Relaxed surfaces of RuOsTe4 (P21212)

Miller indices refer to the conventional cell with roughly a = 5.3 Å, b = 6.4 Å, c = 8.1 Å. A slab's termination, or an adsorbate's site, needn't be the most stable one. Unless it was free, the lattice is the bulk crystal's, which may come from another functional.

A (102) slab (8 Os, 8 Ru and 32 Te atoms), relaxed in r2SCAN+rVV10:
48
Lattice="6.4182 0 0 0 13.3366 0 0 0 25.4902" pbc="T T F"
Te 5.544 0.81 7.268
Te 4.086 4.143 7.274
Te 5.537 7.48 7.289
Te 4.085 10.816 7.282
Os 6.348 3.137 8.097
Ru 3.275 6.465 8.081
Ru 6.353 9.797 8.085
Os 3.275 13.137 8.102
Te 2.34 2.231 8.581
Te 0.865 5.565 8.581
Te 2.346 8.895 8.585
Te 0.865 12.228 8.586
Te 4.079 6.478 10.448
Te 5.543 3.15 10.467
Te 5.548 9.814 10.45
Te 4.082 13.154 10.47
Ru 3.217 2.178 11.141
Ru 6.409 5.511 11.135
Os 3.217 8.843 11.141
Os 6.41 12.178 11.147
Te 0.86 1.252 11.849
Te 2.348 4.586 11.837
Te 0.856 7.916 11.84
Te 2.351 11.251 11.852
Te 4.069 2.214 13.642
Te 5.561 5.551 13.638
Te 4.065 8.886 13.65
Te 5.558 12.217 13.653
Ru 0.008 1.289 14.349
Os 3.201 4.624 14.343
Os 0.008 7.96 14.349
Ru 3.2 11.292 14.355
Te 2.334 0.316 15.023
Te 0.873 3.648 15.021
Te 2.339 6.989 15.04
Te 0.87 10.324 15.042
Te 5.549 1.235 16.909
Te 4.074 4.575 16.904
Te 5.555 7.907 16.905
Te 4.074 11.237 16.909
Os 3.139 0.329 17.393
Os 0.066 3.665 17.388
Ru 3.144 7.006 17.406
Ru 0.066 10.337 17.409
Te 2.335 2.657 18.222
Te 0.876 5.986 18.208
Te 2.328 9.323 18.201
Te 0.877 12.659 18.216

A (010) slab (4 Os, 4 Ru and 16 Te atoms), relaxed in r2SCAN+rVV10:
24
Lattice="5.3044 0 0 0 8.082 0 0 0 25.7579" pbc="T T F"
Te 1.442 1.017 7.156
Te 1.441 5.045 7.152
Os 0.07 3.031 8.182
Ru 0.058 7.072 8.171
Te 3.829 1.012 8.89
Te 3.833 5.051 8.888
Te 1.171 3.026 10.43
Te 1.17 7.075 10.408
Ru 2.634 1.008 11.266
Os 2.632 5.052 11.262
Te 4.117 3.027 12.135
Te 4.125 7.075 12.129
Te 1.473 1.007 13.629
Te 1.465 5.055 13.623
Os 5.284 3.03 14.496
Ru 5.286 7.074 14.492
Te 3.822 1.007 15.35
Te 3.823 5.056 15.328
Te 1.18 3.031 16.87
Te 1.177 7.07 16.868
Ru 2.71 1.01 17.587
Os 2.722 5.051 17.575
Te 4.093 3.037 18.606
Te 4.095 7.065 18.602

A (001) slab (4 Os, 4 Ru and 16 Te atoms), relaxed in r2SCAN+rVV10:
24
Lattice="5.3044 0 0 0 6.4182 0 0 0 28.5689" pbc="T T F"
Te 1.136 2.32 7.142
Te 4.168 4.098 7.142
Ru 0 0 7.465
Os 2.652 3.209 9.2
Te 3.832 0.878 9.278
Te 1.472 5.541 9.278
Te 1.179 2.36 11.235
Te 4.125 4.058 11.235
Os 0 0 11.283
Te 3.822 0.859 13.289
Ru 2.652 3.209 13.263
Te 1.483 5.559 13.289
Ru 0 0 15.306
Te 1.169 2.35 15.28
Te 4.135 4.068 15.28
Te 3.832 0.849 17.334
Os 2.652 3.209 17.285
Te 1.473 5.569 17.334
Te 1.18 2.331 19.291
Te 4.125 4.087 19.291
Os 0 0 19.369
Ru 2.652 3.209 21.104
Te 3.788 0.889 21.427
Te 1.516 5.53 21.427

A (110) slab (6 Os, 6 Ru and 24 Te atoms), relaxed in r2SCAN+rVV10:
36
Lattice="8.082 0 0 0 8.3264 0 0 0 25.9718" pbc="T T F"
Te 5.047 6.611 7.324
Te 1.014 6.677 7.314
Te 3.041 1.769 8.291
Te 7.063 1.778 8.271
Os 3.034 7.496 8.853
Ru 7.068 7.502 8.859
Ru 1.008 3.345 8.988
Os 5.053 3.34 9.007
Te 3.024 4.933 9.535
Te 7.078 4.951 9.517
Te 1.005 7.8 10.557
Te 5.057 7.791 10.561
Te 1.008 2.298 11.288
Te 5.055 2.289 11.308
Te 3.025 5.157 12.419
Te 7.077 5.152 12.412
Os 3.028 2.595 12.986
Ru 7.076 2.595 12.986
Ru 1.008 6.758 12.986
Os 5.053 6.758 12.986
Te 3.025 0.033 13.553
Te 7.077 0.039 13.559
Te 1.008 2.893 14.683
Te 5.055 2.901 14.664
Te 1.005 5.717 15.415
Te 5.057 5.726 15.411
Te 3.024 0.257 16.437
Te 7.078 0.239 16.454
Ru 1.008 1.845 16.983
Os 5.053 1.85 16.965
Os 3.034 6.021 17.118
Ru 7.068 6.014 17.113
Te 3.041 3.421 17.681
Te 7.063 3.413 17.701
Te 5.047 6.906 18.647
Te 1.014 6.84 18.658
